Relaxed structures: Pm-3m SrTiO3(110) on F-43m SiC(110)

2 cells of SrTiO3(110) on 3 of SiC(110), with [1-10] along [1-1-2]; the film is strained by −3.5% and −3.5% in the plane and +2.3% along its normal. The learned potential PET-MAD placed the film on the substrate, for up to three pairs of terminations. DFT then relaxed up to 6 Å on each side of the interface, with the rest of the substrate held and the rest of the film rigid, and the same atoms of each slab alone.

The strained slab of Pm-3m SrTiO3(110) alone (42 O, 14 Sr and 14 Ti atoms), relaxed in r2SCAN+rVV10:
70
Lattice="3.0762 4.3503 0 -6.1523 4.3503 0 0 0 33.6" pbc="T T F"
O -0.588 1.084 7.261
O -3.664 3.259 7.261
O -0.13 4.994 8.055
O -3.205 7.171 8.058
Ti 1.666 4.272 8.262
Ti -1.41 6.447 8.263
Sr -1.518 3.032 8.403
Sr -4.594 5.207 8.402
O 0.705 2.913 9.681
O -2.371 5.088 9.681
O -0.865 0.697 9.837
O -3.937 2.869 9.837
Ti 0.017 1.939 11.137
O -1.574 2.953 11.14
Ti -3.06 4.114 11.137
O -4.652 5.125 11.137
Sr -0.007 5.169 11.193
Sr -3.083 7.344 11.191
O 0.762 2.992 12.537
O -2.315 5.169 12.537
O -0.774 0.822 12.596
O -3.85 2.997 12.596
Sr -1.544 2.995 13.973
Ti 1.532 4.082 13.973
Sr -4.62 5.17 13.973
O -0.006 5.17 13.973
Ti -1.544 6.257 13.973
O -3.083 7.345 13.973
O -0.775 0.82 15.385
O -3.852 2.995 15.385
O 0.763 2.995 15.385
O -2.313 5.17 15.385
Ti -0.006 1.907 16.796
O -1.544 2.995 16.796
Ti -3.083 4.082 16.796
O -4.62 5.17 16.796
Sr -0.006 5.17 16.796
Sr -3.083 7.345 16.796
O -0.775 0.82 18.207
O -3.852 2.995 18.207
O 0.763 2.995 18.207
O -2.313 5.17 18.207
Sr -1.544 2.995 19.619
Ti 1.532 4.082 19.619
Sr -4.62 5.17 19.619
O -0.006 5.17 19.619
Ti -1.544 6.257 19.619
O -3.083 7.345 19.619
O -0.775 0.82 21.03
O -3.852 2.995 21.03
O 0.763 2.995 21.03
O -2.313 5.17 21.03
Sr 0.007 5.192 22.395
Sr -3.069 7.368 22.395
Ti 0.027 1.961 22.455
O -1.56 2.973 22.452
Ti -3.049 4.136 22.455
O -4.637 5.149 22.452
O -0.846 0.717 23.768
O -3.922 2.893 23.768
O 0.719 2.934 23.906
O -2.357 5.109 23.906
Sr -1.503 3.058 25.184
Sr -4.579 5.233 25.184
Ti 1.686 4.3 25.338
Ti -1.391 6.475 25.338
O -0.114 5.018 25.552
O -3.19 7.193 25.552
O -0.571 1.113 26.346
O -3.648 3.288 26.346
